Relaxed structures from a DFT study of an O vacancy in a stack of amorphous SiO2 between Pt(111) electrodes

They can include metastable forms and reference structures, such as a clean host or a free molecule. Learned potentials proposed many of the starting structures, and made any amorphous part.

A periodic cell (O75Pt75Si38), relaxed in r2SCAN:
188
Lattice="10.0476 0 0 0.3865 10.0402 0 0.9044 -0.2155 30.2441" pbc="T T T"
Pt 6.726 2.492 0.135
Pt 9.438 3.098 0.085
Pt 1.07 8.417 0.126
Pt 8.777 0.411 0.243
Pt 1.413 1.024 0.221
Pt 4.062 1.747 0.171
Pt 7.486 5.114 0.226
Pt 0.256 5.771 0.182
Pt 8.422 7.774 0.175
Pt 3.708 9.057 0.202
Pt 6.412 9.888 0.177
Pt 2.145 3.71 0.255
Pt 5.519 7 0.269
Pt 5.639 1.229 2.398
Pt 8.347 2.008 2.35
Pt 6.319 3.974 2.419
Pt 1.761 5.302 2.446
Pt 9.822 7.305 2.391
Pt 2.562 7.902 2.414
Pt 2.939 0.557 2.509
Pt 0.982 2.604 2.478
Pt 3.688 3.264 2.456
Pt 9.08 4.656 2.461
Pt 4.437 5.946 2.456
Pt 7.13 6.638 2.53
Pt 5.251 8.614 2.528
Pt 7.94 9.311 2.508
Pt 0.622 9.929 2.478
Pt 5.227 2.801 4.65
Pt 1.356 6.842 4.649
Pt 7.169 0.821 4.692
Pt 9.851 1.46 4.692
Pt 2.505 2.12 4.739
Pt 7.934 3.482 4.67
Pt 0.582 4.148 4.706
Pt 3.302 4.826 4.681
Pt 9.484 8.814 4.716
Pt 2.138 9.507 4.741
Pt 4.472 0.134 4.768
Pt 6.011 5.477 4.785
Pt 8.7 6.155 4.756
Pt 4.064 7.494 4.811
Pt 6.776 8.169 4.805
Pt 8.678 0.299 6.932
Pt 6.739 2.37 6.903
Pt 9.455 3.008 6.931
Pt 2.118 3.688 6.947
Pt 1.022 8.339 6.944
Pt 1.362 1.001 7.029
Pt 4.065 1.701 6.968
Pt 4.823 4.397 6.974
Pt 10.277 5.687 6.952
Pt 2.949 6.353 7.022
Pt 8.304 7.681 7.037
Pt 7.549 5.057 7.068
Pt 5.606 7.043 7.127
Pt 3.719 9.03 7.071
Pt 6.358 9.684 7.057
Pt 8.247 1.827 9.166
Pt 0.968 2.41 9.203
Pt 3.663 3.221 9.225
Pt 8.961 4.563 9.221
Pt 1.838 5.32 9.21
Pt 9.855 7.233 9.24
Pt 10.588 9.84 9.242
Pt 2.909 0.502 9.301
Pt 5.594 1.21 9.291
Pt 6.314 3.827 9.252
Pt 2.53 7.932 9.341
Pt 7.909 9.248 9.317
Pt 7.132 6.629 9.513
Pt 4.459 5.875 9.555
Pt 5.201 8.694 9.772
O 10.369 3.782 10.681
Si 5.87 6.023 11.37
Si 5.231 8.733 12.098
Si 10.147 3.338 12.222
O 6.545 4.852 12.267
O 9.597 1.838 12.479
O 5.35 7.125 12.456
O 6.602 9.362 12.749
O 9.086 4.379 12.85
O 1.586 3.317 12.899
O 3.91 9.339 12.866
Si 7.602 4.553 13.46
O 1.186 0.297 13.841
Si 9.798 1.042 13.885
O 8.545 0.023 13.985
O 3.845 4.522 13.986
Si 2.231 4.159 14.091
Si 2.816 9.324 14.069
O 7.149 3.185 14.185
O 1.279 5.442 14.208
O 2.178 7.849 14.216
Si 7.371 9.629 14.156
O 7.638 5.768 14.515
O 6.167 0.801 14.845
Si 1.224 6.829 15.01
O 9.751 7.337 15.037
O 9.805 2.134 15.117
O 7.349 8.309 15.11
Si 6.53 2.274 15.374
Si 8.22 6.978 15.418
O 3.577 9.684 15.455
O 2.48 3.432 15.566
Si 4.024 4.045 15.571
O 5.177 2.991 15.883
O 7.638 2.085 16.543
O 4.14 5.32 16.549
O 1.757 6.587 16.519
Si 9.209 2.499 16.599
O 8.174 6.508 16.971
Si 3.681 9.382 17.034
O 9.211 4.07 17.063
Si 3.161 6.379 17.297
O 3.901 7.812 17.348
O 4.586 0.111 17.617
O 10.05 1.649 17.678
O 2.32 9.895 17.751
Si 8.243 5.152 17.852
O 6.735 4.551 17.985
Si 0.667 0.447 18.521
O 5.69 2.236 18.643
O 2.849 5.798 18.761
Si 5.106 0.781 18.975
O 9.949 9.379 18.971
Si 6.117 3.673 19.204
O 8.71 5.46 19.398
O 6.26 -0.108 19.737
O 4.828 4.393 19.856
O 3.849 0.955 20.008
O 0.907 0.839 20.126
Si 3.506 5.278 20.14
O 7.325 3.48 20.284
Si 9.627 -0.062 20.518
O 8.386 0.949 20.837
Si 8.397 4.606 20.775
O 2.404 4.4 20.936
O 3.92 6.579 20.986
Si 6.906 0.381 21.171
O 9.828 4.095 21.329
Si 4.208 0.599 21.544
O 4.604 9.035 21.648
O 10.041 8.855 21.696
O 5.699 1.267 21.799
Si 1.193 4.48 22.014
O 7.626 5.301 22.02
Si 4.396 7.542 22.181
O 7.588 9.347 22.349
O 1.172 5.992 22.643
O 3.263 1.172 22.691
O 5.823 7.04 22.706
Si 8.957 8.707 22.932
Si 7.149 6.288 23.204
O 1.484 3.486 23.267
O 3.228 7.562 23.311
O 8.45 7.248 23.416
Si 2.067 6.586 23.873
O 9.663 9.378 24.237
Si 3.527 1.214 24.279
Si 2.334 3.761 24.629
O 2.787 5.32 24.604
O 3.648 2.787 24.678
O 6.722 5.638 24.653
O 4.745 0.242 24.794
O 1.123 7.356 24.927
O 2.191 0.656 24.992
O 5.175 7.605 25.487
Si 10.264 8.562 25.523
O 1.407 3.469 25.92
Si 5.967 6.255 25.969
Si 5.2 9.155 25.993
O 9.012 8.098 26.403
Si 2.106 0.181 26.54
O 11.177 9.375 26.587
O 4.986 5.23 26.762
O 6.603 9.296 26.81
O 3.855 9.393 26.888
O 7.02 6.704 27.112
Si 7.69 8.166 27.31
O 2.04 1.447 27.531
Si 1.751 3.053 27.453
O 3.18 3.781 27.799
Si 4.373 4.805 28.218
O 10.582 3.456 28.403
O 8.048 8.412 28.864
Pt 5.704 4.166 30.024
Pt 3.804 6.187 30.014

A periodic cell (O75Pt75Si38), relaxed in r2SCAN:
188
Lattice="10.0476 0 0 0.3865 10.0402 0 0.9044 -0.2155 30.2441" pbc="T T T"
Pt 9.607 2.745 0.139
Pt 0.405 5.457 0.103
Pt 1.252 8.109 0.131
Pt 6.642 9.457 0.144
Pt 9.001 0.043 0.213
Pt 1.618 0.689 0.24
Pt 4.292 1.377 0.18
Pt 6.914 2.121 0.155
Pt 7.678 4.755 0.221
Pt 5.803 6.726 0.16
Pt 8.538 7.42 0.228
Pt 3.911 8.731 0.162
Pt 2.419 3.326 0.28
Pt 8.631 1.652 2.348
Pt 5.899 0.9 2.422
Pt 6.598 3.616 2.436
Pt 2.046 4.938 2.429
Pt 4.708 5.589 2.397
Pt 10.159 6.891 2.366
Pt 2.835 7.569 2.404
Pt 5.524 8.287 2.435
Pt 3.194 0.218 2.527
Pt 1.27 2.254 2.517
Pt 3.964 2.912 2.482
Pt 9.363 4.288 2.479
Pt 7.399 6.277 2.499
Pt 8.236 8.968 2.482
Pt 0.897 9.575 2.506
Pt 1.661 6.491 4.642
Pt 7.51 0.492 4.656
Pt 10.185 1.106 4.72
Pt 5.535 2.465 4.677
Pt 8.26 3.132 4.693
Pt 0.913 3.795 4.729
Pt 3.605 4.485 4.697
Pt 6.304 5.133 4.741
Pt 8.996 5.797 4.727
Pt 4.361 7.164 4.7
Pt 7.082 7.839 4.702
Pt 9.794 8.452 4.69
Pt 5.168 9.841 4.732
Pt 2.82 1.768 4.815
Pt 2.443 9.175 4.799
Pt 9.079 -0.01 6.938
Pt 7.108 2.013 6.905
Pt 0.534 5.346 6.934
Pt 6.738 9.389 6.939
Pt 4.398 1.33 7.035
Pt 9.846 2.654 6.966
Pt 2.46 3.347 7.003
Pt 5.124 4.025 6.969
Pt 7.852 4.705 7.039
Pt 3.246 6.059 6.958
Pt 5.932 6.716 6.965
Pt 8.621 7.347 6.966
Pt 1.307 8.016 6.956
Pt 4.022 8.74 7.025
Pt 1.779 0.648 7.198
Pt 8.641 1.518 9.19
Pt 6.643 3.514 9.227
Pt 9.265 4.263 9.185
Pt 2.142 4.998 9.185
Pt 10.193 6.927 9.217
Pt 5.607 8.265 9.244
Pt 8.306 8.933 9.243
Pt 5.994 0.892 9.273
Pt 1.366 2.073 9.325
Pt 4.009 2.84 9.283
Pt 2.868 7.636 9.296
Pt 0.936 9.529 9.322
Pt 4.751 5.549 9.373
Pt 7.454 6.307 9.444
Pt 3.496 0.085 9.968
O 0.54 3.631 10.682
Si 5.861 6.303 11.213
Si 4.849 9.136 11.952
O 5.133 7.5 12.055
Si 10.078 3.414 12.207
O 6.402 5.241 12.311
O 9.513 1.924 12.461
O 8.926 4.473 12.628
O 6.242 9.697 12.655
O 3.578 9.46 12.93
O 1.408 3.506 13.064
Si 7.517 4.769 13.383
O 8.241 0.238 13.909
Si 9.555 1.181 13.903
O 0.882 0.344 14.004
O 6.987 3.425 14.118
Si 7.059 9.862 14.061
O 3.513 4.896 14.155
Si 2.553 9.417 14.169
Si 1.941 4.383 14.278
O 7.702 5.959 14.449
O 1.992 7.915 14.356
O 0.873 5.575 14.453
O 5.924 1.053 14.804
O 7.072 8.485 14.951
O 9.562 2.345 15.07
Si 0.966 7.004 15.194
O 9.557 7.682 15.221
Si 6.332 2.527 15.309
Si 8.011 7.229 15.398
O 3.402 9.816 15.483
O 2.287 3.612 15.708
Si 3.798 4.305 15.68
O 5.009 3.283 15.835
O 7.424 2.323 16.492
Si 8.986 2.761 16.55
O 3.912 5.504 16.747
O 1.518 6.755 16.696
O 7.83 6.738 16.941
O 8.96 4.337 17.01
Si 3.5 9.583 17.067
Si 2.935 6.588 17.463
O 3.665 8.025 17.457
O 4.443 0.286 17.594
O 9.881 1.963 17.622
O 1.768 0.148 17.731
Si 7.984 5.389 17.833
O 6.499 4.748 18.007
Si 10.529 0.748 18.452
O 5.573 2.385 18.648
O 9.741 9.685 18.843
Si 4.95 0.943 18.961
O 2.657 6.067 18.954
Si 5.924 3.838 19.221
O 8.484 5.689 19.377
O 6.072 0.036 19.748
O 4.589 4.475 19.86
O 3.666 1.126 19.958
O 0.684 1.118 20.063
O 7.136 3.702 20.304
Si 3.335 5.405 20.261
Si 9.407 0.195 20.405
O 8.162 1.177 20.787
Si 8.18 4.86 20.778
O 2.209 4.529 21.027
Si 6.708 0.569 21.172
O 3.87 6.597 21.196
O 9.61 4.385 21.376
Si 3.981 0.743 21.497
O 9.855 9.049 21.51
O 4.379 9.173 21.562
O 5.466 1.411 21.799
O 7.361 5.558 21.996
Si 0.984 4.701 22.08
Si 4.266 7.733 22.256
O 7.461 9.573 22.359
O 2.98 1.303 22.608
O 1.048 6.229 22.66
Si 8.869 8.913 22.815
O 5.712 7.384 22.857
Si 7.04 6.558 23.228
O 8.4 7.447 23.305
O 1.215 3.734 23.376
O 3.081 7.817 23.368
Si 1.946 6.795 23.9
O 9.69 9.577 24.047
Si 3.246 1.358 24.197
O 3.462 2.93 24.582
O 2.708 5.516 24.57
O 4.41 0.301 24.66
Si 2.205 3.974 24.652
O 6.72 5.939 24.717
O 1.904 0.906 24.972
O 11.032 7.514 24.975
Si 10.089 8.764 25.409
O 4.933 7.688 25.592
Si 4.913 9.289 25.922
O 1.427 3.773 26.062
Si 5.921 6.462 26.052
O 8.688 8.378 26.066
Si 1.836 0.376 26.503
O 10.903 9.575 26.551
O 6.325 9.577 26.662
O 5.151 5.257 26.823
O 3.575 9.566 26.817
O 6.881 7.069 27.214
Si 7.523 8.569 27.165
O 1.771 1.61 27.535
Si 1.896 3.226 27.516
O 3.462 3.618 27.725
Si 4.61 4.656 28.241
O 8.186 9.101 28.503
O 11.014 3.81 28.708
Pt 5.928 3.863 30.014
Pt 4.022 5.88 30.115

A periodic cell (O76Pt75Si38), relaxed in r2SCAN:
189
Lattice="10.0476 0 0 0.3865 10.0402 0 0.9044 -0.2155 30.2441" pbc="T T T"
Pt 6.752 2.434 0.02
Pt 9.448 3.053 0.04
Pt 1.094 8.375 0.028
Pt 1.434 0.975 0.135
Pt 4.085 1.699 0.066
Pt 7.515 5.063 0.134
Pt 0.284 5.722 0.097
Pt 8.467 7.719 0.091
Pt 3.736 9.011 0.084
Pt 6.43 9.854 0.088
Pt 8.802 0.369 0.161
Pt 2.166 3.656 0.179
Pt 5.546 6.94 0.169
Pt 5.681 1.2 2.293
Pt 8.382 1.959 2.284
Pt 6.371 3.922 2.32
Pt 9.864 7.255 2.303
Pt 2.594 7.856 2.292
Pt 2.968 0.52 2.394
Pt 1.014 2.557 2.405
Pt 3.731 3.221 2.358
Pt 9.12 4.607 2.391
Pt 1.796 5.251 2.359
Pt 4.479 5.888 2.353
Pt 7.172 6.577 2.428
Pt 5.29 8.57 2.386
Pt 7.98 9.262 2.399
Pt 0.655 9.888 2.401
Pt 5.282 2.769 4.545
Pt 1.404 6.805 4.543
Pt 4.526 0.108 4.595
Pt 7.228 0.782 4.58
Pt 9.92 1.417 4.636
Pt 2.557 2.082 4.648
Pt 7.981 3.434 4.596
Pt 0.638 4.108 4.625
Pt 3.354 4.782 4.585
Pt 4.114 7.45 4.64
Pt 9.525 8.77 4.62
Pt 2.183 9.474 4.639
Pt 6.064 5.436 4.706
Pt 8.749 6.104 4.671
Pt 6.825 8.117 4.651
Pt 8.749 0.273 6.836
Pt 4.126 1.652 6.837
Pt 6.817 2.338 6.809
Pt 1.041 8.302 6.836
Pt 3.748 9.006 6.843
Pt 6.44 9.665 6.839
Pt 9.53 2.984 6.853
Pt 2.185 3.641 6.857
Pt 4.887 4.338 6.888
Pt 10.34 5.648 6.856
Pt 3.016 6.31 6.876
Pt 8.347 7.621 6.918
Pt 1.414 0.971 6.996
Pt 7.616 5 6.998
Pt 5.667 6.993 6.984
Pt 5.708 1.196 9.073
Pt 8.344 1.772 9.094
Pt 3.733 3.167 9.123
Pt 1.889 5.246 9.093
Pt 2.549 7.845 9.139
Pt 5.288 8.472 9.131
Pt 7.996 9.177 9.147
Pt 2.912 0.445 9.16
Pt 1.003 2.384 9.174
Pt 6.394 3.792 9.197
Pt 9.034 4.498 9.162
Pt 9.902 7.154 9.153
Pt 10.626 9.766 9.188
Pt 7.21 6.527 9.449
Pt 4.507 5.782 9.474
O 10.344 3.688 10.68
O 4.955 9.619 10.838
Si 5.869 6.148 11.305
Si 10.1 3.368 12.245
O 6.487 5.036 12.317
O 5.302 7.339 12.253
Si 5.19 8.968 12.298
O 9.569 1.877 12.582
O 9.025 4.44 12.803
O 1.531 3.415 12.941
O 6.621 9.45 12.91
O 3.923 9.43 13.19
Si 7.567 4.667 13.469
O 1.147 0.361 13.993
Si 9.778 1.132 14.01
O 3.768 4.651 14.03
Si 2.162 4.245 14.148
O 8.526 0.125 14.177
O 7.111 3.298 14.204
O 1.18 5.503 14.313
Si 2.755 9.387 14.29
Si 7.353 9.733 14.322
O 2.14 7.899 14.356
O 7.648 5.867 14.546
O 6.135 0.917 14.972
Si 1.158 6.887 15.123
O 9.706 7.448 15.138
O 9.814 2.266 15.199
O 7.298 8.4 15.251
Si 6.515 2.412 15.426
Si 8.179 7.065 15.498
O 2.453 3.504 15.61
Si 3.979 4.158 15.606
O 3.449 9.742 15.697
O 5.162 3.139 15.92
O 7.634 2.237 16.587
O 4.081 5.428 16.592
O 1.669 6.629 16.636
Si 9.21 2.618 16.675
O 8.12 6.583 17.043
O 9.228 4.185 17.14
Si 3.618 9.42 17.256
Si 3.075 6.409 17.404
O 3.785 7.846 17.564
O 4.593 0.076 17.758
O 10.035 1.759 17.764
Si 8.219 5.231 17.916
O 1.921 -0.039 18.002
O 6.72 4.601 18.023
Si 0.62 0.587 18.67
O 5.701 2.251 18.655
O 2.775 5.731 18.826
Si 5.122 0.816 19.07
O 9.883 9.535 19.101
Si 6.115 3.691 19.222
O 8.676 5.53 19.462
O 6.271 -0.036 19.876
O 4.819 4.381 19.884
O 3.854 1.031 20.083
Si 3.489 5.241 20.185
O 0.837 0.991 20.275
O 7.328 3.493 20.293
Si 9.576 0.06 20.657
Si 8.387 4.62 20.803
O 8.338 1.048 21.044
O 2.419 4.345 20.998
O 3.912 6.553 21.008
Si 6.867 0.437 21.336
O 9.821 4.092 21.327
Si 4.157 0.593 21.606
O 4.567 9.023 21.634
O 10.011 8.92 21.776
O 5.624 1.274 21.956
Si 1.178 4.45 22.035
O 7.615 5.288 22.055
Si 4.388 7.532 22.188
O 7.56 9.381 22.489
O 3.154 1.089 22.737
O 1.168 5.966 22.658
O 5.829 7.062 22.71
Si 8.943 8.724 23.014
Si 7.143 6.293 23.218
O 1.44 3.447 23.284
O 3.23 7.532 23.329
O 8.449 7.242 23.44
Si 2.074 6.547 23.885
Si 3.465 1.146 24.316
O 9.672 9.356 24.322
Si 2.312 3.714 24.63
O 2.787 5.267 24.6
O 6.703 5.619 24.646
O 3.611 2.723 24.689
O 4.696 0.182 24.808
O 1.145 7.313 24.952
O 2.144 0.587 25.053
O 5.122 7.553 25.507
Si 10.275 8.494 25.573
O 1.377 3.417 25.911
Si 5.931 6.204 25.96
Si 5.175 9.102 26.007
O 9.007 7.978 26.398
Si 2.085 0.115 26.601
O 4.964 5.144 26.712
O 11.171 9.282 26.671
O 6.607 9.233 26.778
O 3.856 9.358 26.938
O 6.976 6.642 27.114
Si 7.677 8.091 27.283
Si 1.727 3.009 27.44
O 1.993 1.399 27.565
O 3.171 3.71 27.767
Si 4.368 4.736 28.177
O 10.56 3.454 28.368
O 8.054 8.345 28.827
Pt 3.826 6.142 29.947
Pt 5.73 4.107 29.955
